Relaxed structures from a DFT study of a Si vacancy near the interface of Si4O5N2 on Si(001)

They can include metastable forms and reference structures, such as a clean host or a free molecule. Learned potentials proposed many of the starting structures, and made any amorphous part.

A periodic cell (H6N22O54Si153, charge +1, net moment 1 μB), relaxed in r2SCAN:
235
Lattice="11.5491 0 0 0 11.5491 0 -0.5436 -0.5228 28.8671" pbc="T T T"
Si 9.674 3.588 0.083
O 10.909 7.404 0.129
O 0.445 0.106 0.225
Si 10.37 0.35 0.249
O 3.319 11.415 0.304
O 9.965 1.964 0.51
O 5.139 6.035 0.612
Si 4.957 11.255 0.587
Si 2.228 3.642 0.68
Si 4.58 7.551 0.666
Si 5.265 3.323 0.794
Si 9.479 7.506 0.996
Si 2.28 7.631 1
Si 1.856 11.46 1.078
O 5.56 8.092 1.854
Si 9.548 9.816 1.887
Si 5.519 5.25 2.041
Si 9.498 5.343 2.008
Si 5.503 1.48 2.099
Si 1.86 5.58 2.051
Si 1.905 1.891 2.255
Si 1.796 9.501 2.307
Si 5.538 9.692 2.271
Si 7.521 5.578 3.302
Si 11.417 5.567 3.365
Si 11.32 9.507 3.444
Si 7.637 9.709 3.354
Si 7.377 1.769 3.508
Si 3.709 5.596 3.522
Si 0.149 1.847 3.741
Si 3.761 1.76 3.682
Si 3.668 9.608 3.693
Si 7.561 7.612 4.616
Si 11.349 7.526 4.745
Si 7.488 3.741 4.788
Si 3.723 3.733 4.94
Si 11.379 3.794 4.909
Si 3.715 7.561 4.855
Si 11.372 11.389 4.861
Si 7.566 11.458 4.882
Si 3.661 11.454 5.058
Si 1.735 7.559 6.145
Si 5.683 7.575 6.13
Si 9.424 7.558 6.107
Si 9.47 -0.091 6.241
Si 9.411 3.727 6.204
Si 1.715 -0.102 6.305
Si 1.781 3.713 6.274
Si 5.643 3.729 6.271
Si 5.65 11.42 6.276
Si 9.427 5.672 7.547
Si 9.453 9.478 7.524
Si 1.731 1.806 7.638
Si 5.634 1.791 7.607
Si 9.461 1.815 7.601
Si 1.748 5.68 7.584
Si 5.649 5.688 7.569
Si 1.72 9.463 7.55
Si 5.634 9.461 7.564
Si 3.692 1.775 8.941
Si 3.701 5.671 8.929
Si 11.359 5.66 8.935
Si 3.664 9.49 8.883
Si 7.55 9.498 8.926
Si 11.367 9.497 8.916
Si 7.54 1.778 8.965
Si 11.371 1.799 8.983
Si 7.54 5.663 8.958
Si 3.67 -0.161 10.286
Si -0.166 -0.149 10.324
Si 7.531 -0.147 10.332
Si -0.167 3.723 10.306
Si 3.69 3.707 10.269
Si 7.526 3.71 10.283
Si -0.165 7.605 10.292
Si 3.661 7.611 10.289
Si 7.54 7.6 10.303
Si 1.778 3.679 11.647
Si 5.604 3.706 11.639
Si 9.442 3.664 11.626
Si 9.471 7.623 11.648
Si 5.593 7.675 11.63
Si 1.775 -0.16 11.695
Si 5.572 -0.149 11.672
Si 9.464 -0.141 11.694
Si 1.749 7.575 11.68
Si 9.488 5.629 12.857
Si 5.542 5.709 12.866
Si 5.568 1.773 13.022
Si 1.761 5.6 12.981
Si 1.755 1.769 13.065
Si 9.45 1.777 13.063
Si 1.81 9.479 13.097
Si 5.62 9.539 13.127
Si 9.455 9.511 13.09
Si 7.523 5.789 14.057
Si -0.208 5.448 14.264
Si 3.699 5.685 14.327
Si -0.176 1.719 14.448
Si 7.485 1.736 14.388
Si 3.681 1.823 14.446
Si -0.146 9.434 14.413
Si 3.719 9.471 14.544
Si 7.562 9.638 14.528
Si 7.332 3.868 15.296
Si -0.12 7.376 15.538
Si 7.53 7.562 15.603
Si -0.177 -0.226 15.821
Si 3.741 -0.088 15.83
Si -0.256 3.621 15.846
Si 3.619 3.816 15.76
Si 3.735 7.484 15.89
Si 7.626 -0.003 16.067
Si 9.074 3.865 16.756
Si 5.631 4.449 16.818
Si 9.49 7.095 16.783
Si 1.684 6.887 16.945
Si 1.753 0.178 17.041
Si 5.781 6.804 16.959
H 1.735 1.677 17.054
Si 1.71 4.377 17.078
Si 5.587 -0.039 17.325
N 9.293 5.437 17.411
Si 9.685 -0.034 17.487
O 8.313 2.765 17.786
O 1.362 7.848 18.244
O 5.366 10.108 18.215
N 5.663 1.343 18.444
O 6.054 3.953 18.361
N 9.774 7.639 18.422
O 10.253 1.125 18.535
O 6.28 6.978 18.515
O 9.465 10.24 18.468
Si 6.916 2.597 18.623
O 1.994 3.706 18.556
Si 9.707 6.009 18.949
Si 1.853 -0.057 19.379
Si 9.382 8.94 19.431
O 11.14 5.441 19.453
N 3.57 -0.106 19.626
O 3.413 8.663 19.568
Si 4.43 9.933 19.559
Si 1.804 8.371 19.704
Si 4.554 1.316 19.808
Si 7.137 7.055 19.892
Si 10.878 1.328 20.039
N 1.056 1.484 19.96
Si 1.935 3.033 20.037
N 7.798 8.657 20.026
O 7.428 2.302 20.121
N 8.485 5.915 20.12
N 1.188 9.99 20.074
N 3.495 2.52 20.581
O 1.35 7.095 20.692
O 7.564 -0.319 20.836
Si 0.447 5.687 20.818
O 10.366 9.029 20.771
O 5.409 9.696 20.823
O 10.601 0 20.91
O 10.166 2.514 20.894
H 6.144 6.821 20.941
O 1.333 4.287 20.975
Si 7.012 9.729 21.087
Si -0.111 10.198 21.189
Si 7.069 1.175 21.256
N 5.386 1.164 21.364
Si 9.007 5.626 21.725
N 10.743 5.822 22.027
H 2.922 0.51 22.096
Si 3.889 1.611 22.083
O 8.608 4.143 22.227
Si 9.277 2.676 22.265
O 8.04 1.635 22.468
O 8.093 6.67 22.562
O 7.295 9.241 22.621
O 0.514 10.381 22.685
Si 7.21 7.781 23.319
O 5.621 7.384 23.371
O 10.231 2.5 23.557
O 3.932 2.054 23.655
Si 10.953 6.11 23.713
H 1.2 4.617 23.79
O 10.827 7.708 24.005
Si 0.989 10.887 24.175
H 7.049 4.374 24.323
N 0.819 5.373 24.345
O 2.497 -0.075 24.373
O 3.186 8.033 24.352
O 9.637 5.522 24.481
O 0.05 0.56 24.662
Si 4.677 7.474 24.683
Si 3.568 1.029 24.905
Si 10.469 1.677 24.925
N 7.817 7.712 24.926
N 0.857 9.468 25.124
N 7.097 4.926 25.169
Si 8.367 6.058 25.329
Si 10.875 8.739 25.257
O 9.754 9.901 25.253
O 4.899 0.239 25.38
O 9.126 0.918 25.428
O 4.58 5.997 25.388
Si 2.148 8.45 25.551
N 5.349 8.592 25.806
Si 1.281 5.482 26.004
Si 7.033 8.798 26.02
N 7.25 10.515 25.974
O 3.035 1.929 26.145
O 10.926 2.715 26.076
Si 8.878 11.004 26.072
Si 5.725 5.124 26.166
O 1.72 7.028 26.218
O 2.444 4.442 26.448
Si 5.91 -0.124 26.606
O 10.795 7.91 26.64
O 2.917 9.307 26.678
N 5.115 3.638 26.78
Si 3.416 3.267 27.009
N 8.832 6.111 26.971
N -0.083 5.216 27.058
Si 4.43 9.069 27.157
O 6.457 1.238 27.276
O 6.277 5.989 27.442
Si 10.418 6.533 27.406
Si 10.967 3.586 27.45
O 7.419 8.364 27.544
O 9.333 11.017 27.631
N 5.08 10.514 27.846
Si 6.171 2.727 27.865
Si 7.594 6.787 27.963
O 7.671 3.27 28.219
O 4.403 7.873 28.226
O 0.592 2.907 28.362
H 1.226 7.276 28.499
N 3.212 2.981 28.73

A periodic cell (H6N22O54Si153, charge +1, net moment 1 μB), relaxed in r2SCAN:
235
Lattice="11.5491 0 0 0 11.5491 0 -0.5436 -0.5228 28.8671" pbc="T T T"
O 10.916 7.485 0.202
O 3.333 11.4 0.376
O 5.118 6.08 0.544
Si 4.575 7.605 0.632
Si 10.795 11.521 0.586
Si 2.229 3.582 0.663
Si 4.985 11.321 0.666
Si 5.23 3.308 0.801
Si 2.275 7.647 1.005
Si 9.483 7.693 1.097
Si 1.796 11.384 1.075
O 10.556 1.292 1.585
O 5.576 8.11 1.814
Si 5.445 5.271 1.983
Si 1.825 5.553 1.978
Si 9.388 5.585 1.962
Si 9.596 9.801 1.998
Si 5.697 1.503 2.132
Si 1.951 1.853 2.23
Si 5.545 9.695 2.297
Si 1.792 9.472 2.375
Si 10.316 1.577 3.232
Si 11.371 5.475 3.261
Si 7.418 5.575 3.283
Si 7.618 9.705 3.411
Si 7.777 1.731 3.494
Si 3.649 5.566 3.485
Si 11.322 9.395 3.535
Si 3.831 1.716 3.588
Si 3.679 9.57 3.721
Si 11.23 3.497 4.543
Si 7.515 7.581 4.63
Si 11.32 7.386 4.744
Si 11.19 11.406 4.737
Si 7.464 3.698 4.762
Si 3.678 7.509 4.847
Si 3.669 3.67 4.871
Si 7.501 11.454 4.936
Si 3.604 11.456 5.024
Si 1.618 3.585 6.052
Si 9.414 3.672 6.113
Si 1.694 7.481 6.129
Si 5.636 7.527 6.134
Si 9.392 7.479 6.101
Si 1.575 -0.094 6.155
Si 5.591 3.686 6.209
Si 5.569 11.393 6.271
Si 9.409 11.361 6.266
Si 1.644 9.462 7.445
Si 1.665 1.766 7.55
Si 1.673 5.54 7.468
Si 5.611 5.62 7.541
Si 9.415 5.585 7.514
Si 5.579 9.428 7.547
Si 9.41 9.394 7.532
Si 5.589 1.768 7.586
Si 9.423 1.77 7.554
Si 3.582 9.456 8.82
Si 3.624 1.742 8.882
Si 7.506 1.74 8.931
Si 11.334 1.758 8.938
Si 3.627 5.584 8.852
Si 7.512 5.59 8.92
Si 11.339 5.596 8.899
Si 7.497 9.437 8.912
Si 11.34 9.447 8.887
Si 3.643 3.653 10.238
Si 3.593 7.551 10.207
Si 3.62 11.352 10.238
Si 7.495 3.656 10.267
Si 11.35 3.668 10.283
Si -0.184 7.549 10.255
Si 7.503 7.532 10.273
Si 7.499 11.357 10.299
Si 11.349 11.359 10.289
Si 5.53 -0.19 11.631
Si 1.744 3.633 11.632
Si 9.413 3.62 11.61
Si 5.563 3.657 11.609
Si 5.533 7.613 11.571
Si 9.444 7.573 11.612
Si 1.74 -0.2 11.668
Si 9.432 -0.184 11.667
Si 1.72 7.524 11.654
Si 9.46 5.588 12.84
Si 5.505 5.663 12.836
Si 5.539 1.727 12.998
Si 9.423 1.731 13.047
Si 1.733 5.556 12.967
Si 1.729 1.723 13.053
Si 1.782 9.435 13.071
Si 5.585 9.485 13.079
Si 9.431 9.463 13.062
Si 7.488 5.749 14.034
Si -0.236 5.415 14.254
Si 3.675 5.638 14.311
Si -0.203 1.681 14.436
Si 7.457 1.697 14.374
Si 3.662 1.778 14.435
Si -0.172 9.393 14.398
Si 3.697 9.428 14.518
Si 7.531 9.588 14.498
Si 7.315 3.834 15.286
Si -0.14 7.339 15.539
Si 7.513 7.517 15.594
Si -0.192 -0.263 15.814
Si 3.735 -0.137 15.82
Si -0.278 3.586 15.835
Si 3.603 3.774 15.752
Si 3.725 7.443 15.871
Si 7.608 -0.05 16.051
Si 9.056 3.832 16.754
Si 5.614 4.418 16.81
Si 9.472 7.053 16.788
Si 1.68 6.848 16.93
Si 1.747 0.152 17.024
H 1.731 1.651 17.034
Si 5.77 6.773 16.967
Si 1.692 4.343 17.066
Si 5.578 -0.083 17.328
N 9.271 5.397 17.437
Si 9.673 -0.07 17.485
O 8.299 2.723 17.78
O 1.391 7.797 18.249
O 5.37 10.081 18.253
N 5.651 1.311 18.441
O 6.039 3.922 18.356
N 9.753 7.605 18.432
O 6.272 6.956 18.532
O 9.458 10.207 18.476
O 10.235 1.078 18.554
Si 6.9 2.568 18.613
O 1.961 3.698 18.564
Si 9.681 5.981 18.971
Si 1.849 -0.079 19.36
Si 9.381 8.911 19.439
O 11.105 5.418 19.507
N 3.562 -0.134 19.645
O 3.426 8.635 19.616
Si 4.438 9.91 19.599
Si 1.814 8.341 19.703
Si 4.54 1.294 19.8
Si 7.12 7.048 19.911
N 1.046 1.463 19.96
Si 1.916 3.018 20.038
N 1.184 9.961 20.041
Si 10.869 1.293 20.051
O 7.407 2.295 20.12
N 7.799 8.642 20.055
N 8.469 5.911 20.162
N 3.485 2.509 20.573
O 1.343 7.08 20.709
O 7.57 -0.321 20.847
Si 0.438 5.678 20.849
O 10.374 9.002 20.777
O 10.138 2.479 20.898
O 5.425 9.681 20.87
O 10.626 -0.026 20.954
O 1.316 4.27 20.997
H 6.144 6.823 20.98
Si 7.034 9.725 21.116
Si -0.086 10.161 21.18
Si 7.05 1.168 21.252
N 5.368 1.139 21.357
Si 9.012 5.629 21.755
H 2.883 0.536 22.11
Si 3.882 1.608 22.076
N 10.739 5.852 22.08
Si 9.253 2.66 22.266
O 8.626 4.147 22.27
O 7.998 1.644 22.477
O 8.146 6.666 22.658
O 7.393 9.267 22.659
O 0.605 10.303 22.661
O 5.719 7.473 23.448
Si 7.313 7.824 23.392
O 10.194 2.47 23.558
O 3.979 2.041 23.651
Si 10.945 6.227 23.747
H 1.25 4.826 23.776
O 10.758 7.831 24.016
Si 1.075 10.871 24.127
N 0.867 5.575 24.34
O 2.588 -0.109 24.388
H 7.093 4.401 24.445
O 3.283 8.192 24.384
O 0.12 0.55 24.522
O 9.705 5.604 24.648
Si 4.766 7.632 24.737
Si 3.631 1.035 24.916
Si 10.631 1.71 24.901
N 7.913 7.772 25.033
N 0.893 9.5 25.151
N 7.103 5.005 25.256
Si 10.898 8.805 25.308
O 4.988 0.31 25.446
Si 8.39 6.093 25.444
O 4.591 6.157 25.43
O 9.842 10.004 25.504
Si 2.233 8.566 25.584
O 9.395 1.039 25.714
O -0.197 2.831 25.822
N 5.47 8.752 25.856
Si 1.361 5.63 25.985
O 3.046 1.956 26.118
Si 7.159 8.957 26.075
Si 5.695 5.25 26.208
N 7.417 10.678 26.17
O 1.833 7.148 26.272
Si 9.069 -0.403 26.384
O 2.43 4.487 26.388
O 10.751 7.881 26.637
Si 6.005 0.013 26.697
N 5.031 3.765 26.744
O 2.999 9.466 26.677
Si 3.374 3.307 26.984
N 0.026 5.304 27.057
Si -0.286 3.608 27.226
N 8.84 5.978 27.222
Si 4.5 9.217 27.195
O 6.54 1.427 27.283
O 6.279 6.208 27.419
Si 10.51 6.561 27.507
O 7.607 8.491 27.576
Si 6.036 2.866 27.847
O 9.599 -0.363 27.947
O 9.789 3.431 27.851
N 5.146 10.64 27.917
Si 7.546 6.964 28.092
O 7.312 3.785 28.157
O 4.414 7.982 28.22
O 0.665 2.862 28.272
Si 8.716 4.436 28.461
H 1.207 7.361 28.515
N 3.204 2.977 28.697

A periodic cell (H6N22O54Si153), relaxed in r2SCAN:
235
Lattice="11.5491 0 0 0 11.5491 0 -0.5436 -0.5228 28.8671" pbc="T T T"
Si 9.151 3.4 0.188
O 10.933 7.33 0.158
O 0.363 0.127 0.295
Si 10.269 0.267 0.308
O 3.289 11.459 0.328
O 9.693 1.834 0.531
O 5.109 6.04 0.624
Si 4.932 11.294 0.613
Si 2.175 3.619 0.693
Si 4.561 7.561 0.67
Si 5.217 3.305 0.847
Si 9.489 7.46 1.012
Si 2.257 7.635 1.011
Si 1.813 11.497 1.106
O 5.54 8.106 1.854
Si 9.524 9.776 1.908
Si 9.36 5.291 2.03
Si 1.799 5.574 2.045
Si 5.458 5.254 2.064
Si 5.531 1.481 2.163
Si 1.781 1.907 2.301
Si 1.763 9.513 2.308
Si 5.503 9.705 2.28
Si 11.338 5.518 3.354
Si 7.438 5.585 3.359
Si 7.601 9.715 3.371
Si 7.562 1.781 3.461
Si 3.64 5.593 3.531
Si 11.293 9.51 3.469
Si 11.342 1.837 3.592
Si 3.697 1.764 3.665
Si 3.631 9.614 3.701
Si 7.508 7.624 4.642
Si 11.299 7.503 4.727
Si 7.451 3.715 4.807
Si 7.543 -0.063 4.881
Si 3.679 3.723 4.945
Si 11.341 3.741 4.899
Si 3.668 7.561 4.858
Si 11.346 11.42 4.856
Si 3.62 -0.083 5.058
Si 1.686 7.546 6.143
Si 5.633 7.578 6.144
Si 9.389 7.554 6.113
Si 9.447 -0.108 6.241
Si 9.383 3.737 6.21
Si 1.668 -0.112 6.298
Si 1.726 3.706 6.265
Si 5.602 3.721 6.275
Si 5.618 11.425 6.265
Si 1.687 9.46 7.544
Si 9.425 9.473 7.53
Si 1.701 1.798 7.632
Si 5.599 1.785 7.612
Si 9.432 1.81 7.594
Si 1.719 5.665 7.58
Si 5.614 5.68 7.573
Si 9.398 5.671 7.556
Si 5.597 9.471 7.565
Si 3.657 1.768 8.941
Si 3.668 5.67 8.932
Si 11.334 5.658 8.938
Si 3.627 9.479 8.883
Si 7.517 9.491 8.924
Si 11.34 9.489 8.918
Si 7.513 1.773 8.961
Si 11.343 1.793 8.979
Si 7.509 5.662 8.96
Si -0.19 -0.154 10.323
Si 3.641 -0.168 10.285
Si 7.506 -0.153 10.329
Si -0.191 3.716 10.303
Si 3.664 3.701 10.267
Si 7.502 3.704 10.28
Si -0.187 7.6 10.296
Si 3.638 7.607 10.293
Si 7.513 7.597 10.306
Si 1.755 3.673 11.646
Si 5.581 3.702 11.635
Si 9.418 3.658 11.623
Si 9.447 7.616 11.647
Si 5.568 7.671 11.634
Si 1.75 -0.167 11.696
Si 5.547 -0.156 11.669
Si 9.439 -0.149 11.692
Si 1.728 7.568 11.684
Si 9.466 5.621 12.856
Si 5.526 5.703 12.865
Si 5.55 1.768 13.017
Si 1.743 5.592 12.983
Si 1.736 1.763 13.064
Si 9.43 1.77 13.059
Si 1.792 9.472 13.098
Si 5.603 9.534 13.128
Si 9.436 9.503 13.089
Si 7.504 5.779 14.059
Si -0.228 5.438 14.261
Si 3.685 5.676 14.325
Si -0.196 1.712 14.445
Si 7.468 1.729 14.386
Si 3.666 1.817 14.441
Si -0.164 9.425 14.412
Si 3.703 9.464 14.544
Si 7.545 9.629 14.529
Si 7.321 3.86 15.299
Si -0.134 7.365 15.535
Si 7.519 7.553 15.607
Si -0.191 -0.234 15.819
Si 3.733 -0.094 15.825
Si -0.271 3.611 15.844
Si 3.609 3.807 15.758
Si 3.728 7.475 15.888
Si 7.617 -0.011 16.064
Si 9.064 3.856 16.758
Si 5.619 4.441 16.819
Si 9.481 7.084 16.784
Si 1.677 6.872 16.931
Si 1.745 0.181 17.028
H 1.722 1.679 17.042
Si 5.773 6.795 16.966
Si 1.699 4.366 17.072
Si 5.58 -0.044 17.319
N 9.284 5.427 17.418
Si 9.677 -0.045 17.487
O 8.306 2.756 17.793
O 1.36 7.83 18.234
O 5.363 10.102 18.211
N 5.656 1.335 18.445
O 6.043 3.945 18.365
N 9.773 7.629 18.423
O 10.245 1.104 18.545
O 6.278 6.966 18.524
O 9.46 10.229 18.471
Si 6.906 2.591 18.623
O 1.987 3.702 18.555
Si 9.705 6 18.953
Si 1.85 -0.062 19.359
Si 9.384 8.929 19.432
O 11.138 5.433 19.459
N 3.564 -0.115 19.623
O 3.414 8.653 19.558
Si 4.427 9.926 19.553
Si 1.805 8.361 19.686
Si 4.547 1.307 19.808
Si 7.139 7.047 19.899
Si 10.877 1.311 20.045
N 1.053 1.477 19.955
Si 1.931 3.027 20.034
N 7.799 8.65 20.029
N 1.184 9.979 20.037
O 7.412 2.301 20.125
N 8.49 5.911 20.13
N 3.492 2.515 20.579
O 1.356 7.091 20.683
O 7.561 -0.322 20.831
Si 0.45 5.685 20.82
O 10.374 9.018 20.768
O 5.407 9.69 20.816
O 10.622 -0.012 20.934
O 10.152 2.498 20.886
O 1.334 4.282 20.976
H 6.149 6.815 20.951
Si 7.009 9.725 21.083
Si -0.089 10.179 21.178
Si 7.059 1.169 21.255
N 5.376 1.148 21.363
Si 9.019 5.628 21.736
N 10.756 5.831 22.035
H 2.904 0.52 22.1
Si 3.885 1.609 22.085
O 8.616 4.142 22.226
Si 9.268 2.669 22.259
O 8.025 1.634 22.468
O 8.106 6.676 22.567
O 7.29 9.242 22.617
O 0.596 10.324 22.65
Si 7.221 7.785 23.326
O 5.64 7.368 23.39
O 10.224 2.481 23.54
O 3.949 2.055 23.654
Si 10.979 6.113 23.725
H 1.256 4.653 23.761
O 10.842 7.704 24.047
Si 1.051 10.858 24.14
N 0.873 5.4 24.325
O 2.548 -0.082 24.385
H 7.08 4.367 24.381
O 3.232 8.03 24.362
O 0.079 0.523 24.546
O 9.656 5.516 24.475
Si 4.717 7.468 24.718
Si 3.605 1.04 24.923
Si 10.553 1.663 24.891
N 7.835 7.732 24.924
N 0.9 9.463 25.114
N 7.138 4.93 25.219
Si 8.399 6.081 25.335
Si 10.917 8.744 25.293
O 9.791 9.902 25.269
O 4.949 0.279 25.405
O 4.636 6 25.444
O 9.243 0.935 25.517
Si 2.197 8.462 25.558
N 5.376 8.612 25.821
O -0.368 2.718 25.936
Si 1.35 5.502 25.986
Si 7.058 8.828 26.022
N 7.28 10.546 25.969
Si 8.922 11.004 26.104
O 3.078 1.949 26.154
Si 5.773 5.116 26.235
O 1.79 7.039 26.226
O 2.495 4.447 26.45
Si 5.949 -0.095 26.642
O 10.876 7.937 26.692
O 2.951 9.34 26.677
N 5.17 3.642 26.88
N -0.034 5.237 26.997
N 8.877 6.194 26.955
Si 3.458 3.271 27.054
Si 4.458 9.091 27.178
O 6.524 1.251 27.329
Si -0.471 3.592 27.293
Si 10.468 6.538 27.419
O 6.338 5.984 27.502
O 7.429 8.4 27.55
O 9.329 10.919 27.662
O 9.586 3.469 27.895
N 5.091 10.541 27.87
Si 6.254 2.723 28.02
Si 7.646 6.83 27.971
O 4.403 7.874 28.223
O 0.534 2.924 28.367
H 1.221 7.29 28.504
N 3.179 2.964 28.755

A periodic cell (H6N22O54Si153), relaxed in r2SCAN:
235
Lattice="11.5491 0 0 0 11.5491 0 -0.5436 -0.5228 28.8671" pbc="T T T"
O 0.575 11.182 0.149
O 10.906 7.498 0.22
O 3.421 11.244 0.314
O 5.109 6.041 0.548
Si 4.573 7.566 0.642
Si 10.558 11.487 0.573
Si 2.172 3.559 0.675
Si 5.05 11.283 0.674
Si 5.212 3.288 0.784
Si 2.286 7.6 1.039
Si 9.469 7.638 1.121
Si 1.959 11.295 1.073
O 10.554 1.214 1.622
O 5.62 8.08 1.78
Si 9.394 5.503 1.933
Si 5.455 5.238 1.988
Si 1.836 5.518 2.018
Si 9.574 9.76 2.021
Si 5.59 1.501 2.152
Si 1.909 1.772 2.19
Si 5.599 9.656 2.296
Si 1.851 9.422 2.408
Si 11.322 1.595 3.105
Si 7.727 1.77 3.235
Si 7.43 5.537 3.284
Si 11.366 5.465 3.276
Si 7.634 9.705 3.445
Si 3.668 5.542 3.503
Si 11.359 9.402 3.524
Si 3.749 1.699 3.585
Si 3.737 9.537 3.739
Si 11.235 3.521 4.601
Si 7.533 7.565 4.62
Si 7.417 3.608 4.693
Si 11.326 7.392 4.734
Si 11.326 11.4 4.746
Si 7.518 0.028 4.815
Si 3.665 3.647 4.885
Si 3.711 7.484 4.865
Si 3.651 11.435 5.029
Si 1.628 3.599 6.076
Si 9.366 3.653 6.069
Si 1.709 7.473 6.125
Si 5.667 7.514 6.144
Si 9.403 7.483 6.094
Si 5.601 3.687 6.2
Si 1.65 11.41 6.199
Si 5.641 11.403 6.236
Si 9.432 11.419 6.156
Si 9.437 1.772 7.527
Si 1.69 5.545 7.484
Si 5.617 5.611 7.544
Si 9.41 5.57 7.481
Si 1.679 9.432 7.474
Si 5.606 9.441 7.527
Si 9.426 9.446 7.464
Si 1.688 1.759 7.551
Si 5.603 1.765 7.573
Si 3.62 9.449 8.827
Si 3.645 1.744 8.88
Si 7.523 1.74 8.915
Si 11.343 1.757 8.922
Si 3.642 5.596 8.864
Si 7.525 5.59 8.912
Si 11.333 5.593 8.882
Si 7.528 9.453 8.882
Si 11.338 9.455 8.863
Si 3.659 3.656 10.237
Si -0.189 7.554 10.235
Si 3.615 7.557 10.22
Si 3.635 11.354 10.235
Si -0.191 -0.187 10.277
Si 7.512 -0.186 10.288
Si -0.188 3.668 10.271
Si 7.512 3.655 10.259
Si 7.521 7.545 10.25
Si 5.545 -0.184 11.627
Si 1.753 3.639 11.624
Si 9.427 3.623 11.605
Si 5.58 3.663 11.606
Si 1.721 7.535 11.64
Si 5.557 7.623 11.569
Si 9.451 7.578 11.605
Si 1.748 -0.195 11.66
Si 9.443 -0.179 11.659
Si 9.471 5.594 12.835
Si 5.523 5.672 12.833
Si 1.736 1.73 13.046
Si 5.548 1.733 12.997
Si 9.433 1.735 13.043
Si 1.74 5.567 12.957
Si 1.785 9.442 13.065
Si 5.597 9.494 13.078
Si 9.439 9.47 13.057
Si 7.502 5.755 14.034
Si -0.225 5.428 14.252
Si 3.683 5.652 14.304
Si -0.193 1.69 14.435
Si 7.467 1.705 14.372
Si 3.666 1.787 14.432
Si -0.167 9.404 14.396
Si 3.703 9.436 14.512
Si 7.541 9.596 14.496
Si 7.325 3.842 15.287
Si -0.133 7.352 15.54
Si 7.522 7.526 15.592
Si 3.608 3.787 15.749
Si -0.19 -0.253 15.816
Si 3.734 -0.129 15.819
Si -0.269 3.598 15.832
Si 3.729 7.454 15.872
Si 7.613 -0.041 16.05
Si 9.066 3.846 16.752
Si 5.621 4.426 16.808
Si 9.479 7.067 16.79
Si 1.683 6.868 16.94
Si 1.747 0.152 17.034
Si 5.777 6.781 16.962
H 1.734 1.651 17.055
Si 1.697 4.358 17.068
Si 5.58 -0.073 17.323
N 9.281 5.411 17.439
Si 9.675 -0.054 17.485
O 8.305 2.739 17.78
O 1.384 7.82 18.26
O 5.368 10.093 18.252
N 5.654 1.322 18.437
O 6.044 3.931 18.358
N 9.756 7.621 18.437
O 10.237 1.107 18.546
O 6.28 6.962 18.528
O 9.461 10.227 18.484
Si 6.907 2.576 18.61
O 1.963 3.709 18.567
Si 9.687 5.995 18.972
Si 1.846 -0.068 19.375
Si 9.379 8.928 19.443
O 11.111 5.435 19.511
N 3.562 -0.118 19.644
O 3.418 8.654 19.617
Si 4.435 9.925 19.596
Si 1.807 8.36 19.717
Si 4.543 1.309 19.796
Si 7.126 7.053 19.909
Si 10.865 1.317 20.046
N 1.044 1.477 19.968
Si 1.919 3.031 20.041
O 7.422 2.291 20.113
N 7.796 8.65 20.055
N 1.184 9.979 20.083
N 8.476 5.917 20.162
N 3.487 2.519 20.573
O 1.346 7.093 20.719
O 10.366 9.021 20.788
O 7.569 -0.322 20.861
O 10.594 -0.009 20.923
O 10.152 2.498 20.918
Si 0.439 5.692 20.858
O 5.419 9.692 20.867
O 1.321 4.284 21.001
H 6.144 6.825 20.973
Si 7.026 9.726 21.122
Si -0.11 10.194 21.199
N 5.376 1.155 21.35
Si 7.057 1.174 21.252
Si 9.015 5.638 21.758
H 2.903 0.53 22.102
Si 3.889 1.613 22.074
N 10.742 5.869 22.086
Si 9.261 2.669 22.286
O 8.632 4.155 22.274
O 8.003 1.652 22.477
O 8.134 6.672 22.643
O 7.364 9.256 22.662
O 0.518 10.401 22.699
O 5.697 7.442 23.441
Si 7.287 7.81 23.392
O 3.979 2.05 23.645
O 10.182 2.47 23.594
H 1.232 4.801 23.796
Si 10.943 6.229 23.762
O 10.753 7.83 24.049
Si 1.01 10.929 24.177
O 2.527 -0.056 24.369
H 7.092 4.41 24.422
N 0.849 5.549 24.36
O 3.252 8.145 24.369
O 9.69 5.595 24.624
O 0.08 0.606 24.668
Si 4.734 7.583 24.732
Si 3.601 1.05 24.91
Si 10.52 1.728 24.983
N 7.896 7.755 25.024
N 0.873 9.519 25.145
N 7.108 4.995 25.247
Si 10.879 8.83 25.331
O 4.923 0.268 25.432
O 4.591 6.107 25.428
Si 8.389 6.088 25.441
O 9.821 10.027 25.535
Si 2.208 8.562 25.565
O 9.248 1.02 25.694
N 5.43 8.686 25.856
O 11.053 2.871 25.998
Si 1.34 5.619 26.01
O 3.028 1.985 26.1
Si 7.11 8.904 26.075
N 7.339 10.619 26.098
Si 5.705 5.215 26.212
O 1.792 7.153 26.26
Si 8.952 -0.42 26.382
O 2.436 4.503 26.405
O 2.988 9.461 26.642
Si 5.95 -0.048 26.672
O 10.739 7.935 26.67
N 5.06 3.732 26.762
Si 3.38 3.316 26.993
N 0.004 5.345 27.083
N 8.855 5.988 27.199
Si 4.468 9.168 27.198
O 6.476 1.354 27.265
Si 11.015 3.719 27.382
O 6.294 6.12 27.457
Si 10.502 6.611 27.525
O 7.564 8.44 27.573
Si 6.108 2.827 27.842
N 5.162 10.568 27.907
O 9.296 -0.323 27.983
O 7.567 3.541 27.953
Si 7.556 6.911 28.107
O 4.358 7.919 28.197
O 0.434 2.935 28.409
Si 8.917 4.317 28.351
H 1.217 7.327 28.55
N 3.153 2.968 28.68
